Relaxed structures: Im-3m Li(100) on I4/mmm NbGa3(001)

5 cells of Li(100) on 4 of NbGa3(001), with [012] along [100]; the film is strained by −2.7% and −2.7% in the plane and +5.4% along its normal. The learned potential PET-MAD placed the film on the substrate, for up to three pairs of terminations. DFT then relaxed up to 6 Å on each side of the interface, with the rest of the substrate held and the rest of the film rigid, and the same atoms of each slab alone.

The interface (Ga36Li35Nb12), relaxed in r2SCAN+rVV10:
83
Lattice="7.5579 0 0 0 7.5579 0 0 0 38.4" pbc="T T F"
Ga 0.009 3.773 7.444
Ga 3.788 3.773 7.444
Ga 0.009 7.551 7.444
Ga 3.788 7.551 7.444
Nb 1.894 1.888 7.919
Nb 5.673 1.888 7.919
Nb 1.894 5.667 7.919
Nb 5.673 5.667 7.919
Ga 1.894 -0.001 9.954
Ga 5.673 -0.001 9.954
Ga 0.004 1.89 9.954
Ga 3.783 1.89 9.954
Ga 1.894 3.778 9.954
Ga 5.673 3.778 9.954
Ga 0.004 5.669 9.954
Ga 3.783 5.669 9.954
Ga 1.893 1.888 12.069
Ga 5.672 1.888 12.069
Ga 1.893 5.667 12.069
Ga 5.672 5.667 12.069
Nb 0.002 -0.001 12.208
Nb 3.781 -0.001 12.208
Nb 0.002 3.778 12.208
Nb 3.781 3.778 12.208
Ga 5.672 -0.001 14.317
Ga 0.003 1.888 14.318
Ga 3.782 1.888 14.316
Ga 1.893 3.778 14.315
Ga 5.672 3.778 14.316
Ga 0.003 5.669 14.315
Ga 3.782 5.669 14.313
Ga 1.892 7.557 14.315
Ga 0.007 3.782 16.537
Ga 3.785 3.783 16.529
Ga 0.007 7.556 16.544
Ga 3.785 7.555 16.537
Nb 1.895 1.888 16.575
Nb 5.675 1.887 16.586
Nb 1.896 5.671 16.579
Nb 5.676 5.671 16.582
Ga 0.012 1.883 18.697
Ga 3.769 1.883 18.689
Ga 1.893 3.793 18.703
Ga 5.674 3.801 18.702
Ga 0.01 5.672 18.739
Ga 3.777 5.671 18.73
Ga 1.892 7.537 18.728
Ga 5.672 7.533 18.72
Li 5.66 1.885 20.436
Li 1.877 1.884 20.5
Li 3.779 3.775 20.616
Li 0.035 3.761 20.672
Li 1.868 5.644 20.687
Li 5.677 5.666 20.65
Li 3.797 7.545 20.749
Li 0.023 0.058 20.782
Li 3.518 2.092 22.821
Li 5.832 3.405 22.831
Li 5.82 0.566 23.264
Li 3.657 5.105 23.304
Li 7.283 5.702 23.413
Li 2.015 7.469 23.429
Li 0.944 2.852 23.522
Li 0.165 0.622 25.489
Li 3.188 2.133 25.489
Li 6.211 3.645 25.489
Li 1.677 5.156 25.489
Li 4.7 6.668 25.489
Li 5.453 1.381 27.266
Li 0.919 2.893 27.266
Li 3.942 4.404 27.266
Li 6.965 5.916 27.266
Li 2.43 7.428 27.266
Li 0.162 0.631 29.061
Li 3.185 2.143 29.061
Li 6.208 3.654 29.061
Li 1.673 5.166 29.061
Li 4.697 6.677 29.061
Li 5.449 1.389 30.993
Li 0.914 2.9 30.993
Li 3.937 4.412 30.993
Li 6.96 5.924 30.993
Li 2.426 7.435 30.993

The strained slab of Im-3m Li(100) alone (Li35), relaxed in r2SCAN+rVV10:
35
Lattice="7.5579 0 0 0 7.5579 0 0 0 25.6" pbc="T T F"
Li 5.492 1.357 7.068
Li 0.958 2.868 7.068
Li 3.981 4.381 7.068
Li 7.005 5.892 7.069
Li 2.469 7.404 7.071
Li 0.202 0.6 9.123
Li 3.225 2.112 9.123
Li 6.249 3.622 9.122
Li 1.714 5.133 9.123
Li 4.738 6.646 9.123
Li 5.494 1.353 11.044
Li 0.959 2.864 11.044
Li 3.983 4.376 11.044
Li 7.006 5.887 11.044
Li 2.471 7.399 11.044
Li 0.204 0.594 12.796
Li 3.228 2.106 12.796
Li 6.251 3.618 12.796
Li 1.716 5.129 12.796
Li 4.739 6.641 12.796
Li 5.493 1.354 14.573
Li 0.958 2.866 14.573
Li 3.981 4.377 14.573
Li 7.004 5.889 14.573
Li 2.469 7.4 14.573
Li 0.201 0.604 16.368
Li 3.224 2.115 16.368
Li 6.247 3.627 16.368
Li 1.713 5.139 16.368
Li 4.736 6.65 16.368
Li 5.488 1.362 18.3
Li 0.954 2.873 18.3
Li 3.977 4.385 18.3
Li 7 5.896 18.3
Li 2.465 7.408 18.3

The interface (Ga36Li35Nb12), relaxed in r2SCAN+rVV10:
83
Lattice="7.5579 0 0 0 7.5579 0 0 0 38.4" pbc="T T F"
Ga 1.885 0.005 7.41
Ga 5.664 0.005 7.41
Ga 0.001 1.897 7.423
Ga 3.78 1.897 7.423
Ga 1.885 3.784 7.41
Ga 5.664 3.784 7.41
Ga 0.001 5.676 7.423
Ga 3.78 5.676 7.423
Ga 1.895 1.889 9.583
Ga 5.674 1.889 9.583
Ga 1.895 5.668 9.583
Ga 5.674 5.668 9.583
Nb 0.003 3.777 9.744
Nb 3.782 3.777 9.744
Nb 0.003 7.556 9.744
Nb 3.782 7.556 9.744
Ga 1.891 0.002 11.844
Ga 5.67 0.002 11.844
Ga 0.003 1.89 11.844
Ga 3.782 1.89 11.844
Ga 1.891 3.781 11.844
Ga 5.67 3.781 11.844
Ga 0.003 5.669 11.844
Ga 3.782 5.669 11.844
Nb 1.894 1.888 14.042
Nb 5.674 1.887 14.04
Nb 1.894 5.667 14.044
Nb 5.674 5.667 14.044
Ga 0.005 3.777 14.098
Ga 3.785 3.777 14.092
Ga 0.005 7.557 14.093
Ga 3.784 7.557 14.091
Ga 0.008 1.886 16.281
Ga 3.786 1.885 16.277
Ga 1.896 3.776 16.278
Ga 5.677 3.776 16.281
Ga 0.007 5.667 16.283
Ga 3.787 5.667 16.277
Ga 1.896 7.555 16.278
Ga 5.676 7.556 16.282
Nb 3.786 3.782 18.334
Nb 0.015 3.786 18.353
Nb 0.015 7.546 18.354
Nb 3.785 7.541 18.358
Ga 1.901 1.882 18.761
Ga 5.671 1.878 18.772
Ga 1.901 5.672 18.805
Ga 5.674 5.673 18.802
Li 7.552 1.868 20.65
Li 5.672 3.784 20.649
Li 3.768 1.877 20.711
Li 1.94 3.773 20.709
Li 0 5.698 20.831
Li 5.677 7.554 20.841
Li 1.919 0.037 20.864
Li 3.76 5.617 20.889
Li 0.184 3.54 22.829
Li 5.406 2.281 22.941
Li 0.054 0.612 23.313
Li 5.504 5.114 23.428
Li 3.931 7.544 23.416
Li 2.797 2.918 23.585
Li 1.588 5.794 23.573
Li 2.028 0.617 25.553
Li 5.051 2.128 25.553
Li 0.516 3.64 25.553
Li 3.539 5.151 25.553
Li 6.563 6.663 25.553
Li 7.316 1.376 27.331
Li 2.781 2.888 27.331
Li 5.804 4.399 27.331
Li 1.27 5.911 27.331
Li 4.293 7.423 27.331
Li 2.025 0.626 29.125
Li 5.048 2.138 29.125
Li 0.513 3.649 29.125
Li 3.536 5.161 29.125
Li 6.559 6.672 29.125
Li 7.312 1.384 31.057
Li 2.777 2.896 31.057
Li 5.8 4.407 31.057
Li 1.265 5.919 31.057
Li 4.288 7.43 31.057
